Relaxed structures: amorphous Si69Al17Ca14 oxynitride with 25% N

A learned potential made each cell by melting and quenching, and DFT then relaxed it at 0 K.

A cell of the glass, with its volume free (Al6Ca6N16O47Si28), relaxed in r2SCAN+rVV10:
103
Lattice="11.0657 0 0 0 11.0657 0 0 0 11.0657" pbc="T T T"
O 0.921 3.479 0.047
O 10.48 9.242 0.003
O 9.411 3.574 0.076
O 3.443 6.644 0.102
Si 9.546 1.722 0.202
O 1.604 0.108 0.281
Si 1.436 1.756 0.4
Si 2.5 7.921 0.383
Si 10.592 7.703 0.527
Si 6.68 1.567 0.625
O 5.706 0.255 0.659
N 8.245 0.923 0.715
Ca 7.628 9.773 0.76
Si 3.764 5.2 0.862
O 10.87 1.528 1.141
O 1.089 7.469 1.084
O 3.284 8.958 1.437
O 5.254 5.338 1.456
O 6.417 2.83 1.6
Al 9.365 4.594 1.599
O 2.093 2.237 1.809
N 7.883 5.649 1.841
Al 1.215 3.866 1.932
O 10.978 5.132 1.853
O 9.7 7.598 1.907
O 2.612 4.956 1.959
Al 6.496 4.39 2.364
Si 8.316 7.067 2.679
O 7.328 8.356 2.655
O 8.998 3.433 2.82
Si 2.886 9.104 3.022
O 1.296 9.608 3.116
Ca 0.647 1.05 3.232
Ca 1.058 6.416 3.398
O 0.534 3.377 3.568
O 3.606 10.436 3.712
N 3.096 7.708 3.895
Si 10.024 3.374 4.049
O 6.156 4.478 4.045
O 8.488 6.832 4.384
O 10.374 10.492 4.445
O 9.84 1.903 4.631
Si 0.542 9.45 4.599
Ca 6.813 8.718 4.793
N 0.172 7.886 4.982
O 9.75 4.6 5.094
O 5.407 6.838 5.151
Si 3.897 7.555 5.338
Si 3.308 10.515 5.319
Si 5.859 5.242 5.384
Al 9.458 0.488 5.507
Si 8.906 5.846 5.705
N 1.657 10.239 5.748
O 3.697 0.957 5.89
N 4.335 9.144 5.963
N 7.856 10.674 6.021
O 1.621 4.607 6.25
O 4.576 4.562 6.19
N 7.327 5.355 6.352
O 3.206 6.666 6.533
Si 10.87 7.845 6.6
Si 3.144 5.058 6.839
N 9.858 6.536 6.992
O 9.906 9.155 7.025
O 9.866 0.992 7.101
Si 8.455 9.654 7.328
Si 7.104 0.444 7.361
Si 4.052 0.906 7.507
O 7.078 2.045 7.549
O 7.371 8.411 7.493
Si 1.546 9.932 7.504
O 1.104 8.319 7.556
Si 4.562 9.647 7.593
N 5.509 11.054 7.557
O 0.986 2.281 7.653
Si 1.146 3.907 7.697
Si 7.027 5.343 8.014
N 3.144 10.52 8.025
Si 10.938 1.172 8.257
N 2.712 4.325 8.351
N 4.41 2.212 8.516
O 6.023 6.534 8.531
O 7.982 10.662 8.537
O 6.09 4.183 8.599
N 0.57 10.748 8.616
Si 6.074 2.595 8.721
N 10.965 4.485 8.713
Al 9.912 5.981 8.777
O 5.034 8.77 8.849
Si 6.494 8.046 8.851
O 8.264 5.434 9.035
Si 3.353 3.223 9.488
N 10.344 1.87 9.71
Si 10.719 3.515 10.049
O 2.524 1.965 10.153
O 6.563 2.212 10.167
O 2.163 8.872 10.204
O 7.158 8.137 10.288
Al 0.777 10.032 10.292
O 10.211 6.729 10.359
O 3.943 4.076 10.737
Ca 3.789 10.813 10.703
Ca 6.761 5.945 10.885

A cell of the glass, with its volume free (Al6Ca6N16O47Si28), relaxed in r2SCAN+rVV10:
103
Lattice="10.8653 0 0 0 10.8653 0 0 0 10.8653" pbc="T T T"
N 4.865 6.336 0.062
O 1.352 1.065 0.224
O 5.585 1.086 0.16
O 7.494 3.077 0.162
Si 4.566 8.029 0.43
Si 0.059 1.875 0.563
O 9.971 9.496 0.563
O 3.505 10.507 0.577
N 4.86 3.78 0.716
Si 8.752 10.644 0.72
O 2.909 7.982 0.805
O 2.443 5.368 0.854
N 9.541 4.774 0.973
Si 8.814 6.352 1.047
Si 1.724 6.879 0.998
O 9.709 1.049 1.298
Al 5.666 5.304 1.435
O 7.254 5.956 1.443
O 0.495 2.959 1.711
O 5.4 8.542 1.708
Ca 3.027 1.323 1.841
N 7.641 10.794 1.974
O 0.827 6.894 2.327
Si 10.186 3.906 2.36
O 9.22 7.209 2.376
Al 6.032 10.006 2.52
O 8.79 2.952 2.92
Al 8.801 0.998 3.046
O 4.931 5.551 3.004
O 4.671 0.136 3.236
Si 10.518 7.753 3.318
Ca 2.27 4.834 3.382
Ca 6.962 6.882 3.607
O 2.04 0.263 3.694
O 6.479 3.7 3.73
O 9.599 9.264 3.723
N 0.019 4.368 3.797
O 0.978 8.769 3.822
O 6.763 9.005 3.79
O 10.376 1.06 3.865
Si 7.996 3.672 4.195
Al 0.36 10.462 4.248
Si 5.145 4.508 4.25
O 8.458 5.201 4.435
O 2.561 6.605 4.421
Si 3.496 10.689 4.356
Si 8.12 9.557 4.478
N 3.957 3.403 4.574
O 3.449 9.082 4.583
N 7.923 0.328 4.734
O 10.368 6.889 4.704
Si 2.181 8.073 4.785
Si 10.113 5.305 4.97
O 5.749 5.652 5.372
O 8.31 2.758 5.494
O 8.146 8.367 5.633
Ca 10.679 2.34 5.726
N 3.604 0.721 5.814
Si 4.335 2.252 5.79
Si 7.462 1.384 5.935
O 5.96 1.977 6.026
O 0.004 10.365 6.027
N 10.228 4.55 6.443
N 1.606 8.244 6.42
Si 5.295 6.212 6.838
O 3.731 6.492 6.872
Si 7.878 7.85 7.108
O 3.836 2.972 7.195
Si 0.682 9.492 7.23
O 8.143 0.951 7.385
Si 2.918 7.795 7.398
O 8.641 6.511 7.465
N 6.214 7.535 7.537
N 3.943 9.094 7.468
Al 3.323 10.836 7.496
O 5.546 4.976 7.869
Si 9.65 5.208 7.87
O 6.239 10.29 7.946
O 1.646 10.578 8.004
O 8.359 9.034 8.116
Si 5.362 8.949 8.282
Si 4.568 3.739 8.371
Si 7.758 10.618 8.424
O 0.12 5.857 8.571
N 10.842 8.696 8.651
O 2.336 7.348 8.863
O 3.998 0.589 8.985
N 8.66 4.512 9.036
Si 0.718 7.224 9.082
O 5.658 2.871 9.164
O 3.428 4.398 9.344
Ca 6.997 6.03 9.433
Al 9.347 8.872 9.842
N 5.12 9.083 9.995
N 8.333 10.594 9.954
O 10.126 2.624 10.243
Si 4.599 10.791 10.316
Ca 1.551 9.885 10.382
Si 8.945 3.74 10.455
O 8.685 7.258 10.531
O 0.647 7.206 10.715
Si 5.927 2.668 10.754
Si 3.802 4.975 10.809

A cell of the glass, with its volume free (Al7Ca5N15O47Si27), relaxed in r2SCAN+rVV10:
101
Lattice="11.2685 0 0 0 11.2685 0 0 0 11.2685" pbc="T T T"
O 0.918 4.356 0.109
Si 9.713 1.018 0.265
O 10.635 2.371 0.258
O 1.92 0.75 0.574
O 8.173 1.417 0.623
O 5.943 2.796 0.557
O 2.881 6.431 0.759
Ca 1.313 8.312 0.843
Si 5.691 8.977 0.789
O 5.47 7.359 0.945
Si 4.516 3.446 1.023
Si 7.538 2.872 1.095
Si 0.103 3.507 1.219
O 7.194 9.435 1.249
Si 9.392 7.822 1.332
N 8.456 6.368 1.379
O 10.283 11.255 1.371
Si 4.279 6.437 1.56
O 4.901 4.928 1.756
O 10.843 6.988 1.776
O 4.669 9.656 1.843
Si 2.208 1.527 1.923
N 3.762 2.37 2.043
O 1.134 2.723 2.171
N 10.317 4.268 2.3
Si 9.793 5.84 2.45
N 7.74 3.368 2.668
N 9.242 8.711 2.78
Si 7.852 9.683 2.791
Si 10.018 0.243 2.972
O 1.991 8.915 2.969
O 4.039 7.028 3.052
O 8.435 11.15 3.194
O 10.044 1.814 3.29
Si 9.294 3.235 3.326
Ca 6.802 5.523 3.27
O 5.27 0.383 3.395
N 2.54 0.685 3.425
Si 4.067 1.476 3.438
Si 5.142 10.055 3.364
Si 3.162 8.148 3.838
O 11.166 10.786 3.795
N 6.588 9.407 3.888
Al 1.597 10.458 3.928
N 9.275 6.327 4.041
Si 9.681 8.072 4.439
O 4.036 9.426 4.355
O 4.689 2.419 4.632
O 9.478 3.777 4.844
O 2.592 7.45 5.146
N 11.16 7.886 5.274
Si 8.935 5.24 5.382
N 7.225 5.104 5.477
N 8.78 9.031 5.503
Al 7.242 9.976 5.543
O 1.691 9.918 5.661
O 6.581 0.535 5.928
Si 5.377 1.696 5.899
Si 1.401 8.29 5.908
O 4.126 0.897 6.59
O 6.056 2.856 6.818
Si 6.626 4.415 6.84
N 9.688 5.768 6.822
Ca 1.059 0.446 7.003
Al 10.764 7.226 6.981
Al 9.149 9.483 7.249
O 7.428 10.051 7.41
N 1.293 7.657 7.474
O 10.086 10.998 7.47
Al 7.015 0.432 7.752
O 5.436 5.116 7.767
O 7.829 4.325 8.04
O 7.366 6.85 8.009
Si 4.116 0.368 8.157
Si 8.666 5.809 8.17
O 4.243 10.005 8.199
N 9.906 8.251 8.267
O 8.279 1.444 8.393
O 11.146 1.842 8.389
Si 9.839 0.926 8.558
O 2.692 0.844 8.687
O 5.584 0.901 8.712
Si 6.012 6.321 8.737
O 4.929 7.505 8.758
Si 1.765 7.336 9.029
O 2.349 5.865 9.336
Si 4.303 8.858 9.333
Ca 6.64 3.012 9.5
N 9.301 6.072 9.741
Si 10.091 7.593 9.766
O 2.771 8.477 9.789
O 9.867 0.321 10.094
Ca 1.413 2.022 10.095
O 0.476 7.488 10.098
O 6.438 5.695 10.181
O 5.234 9.391 10.568
Al 2.399 5.124 10.884
O 3.596 3.819 11.007
Al 8.06 5.575 11.001
O 9.662 8.466 11.142
O 8.09 3.838 11.168
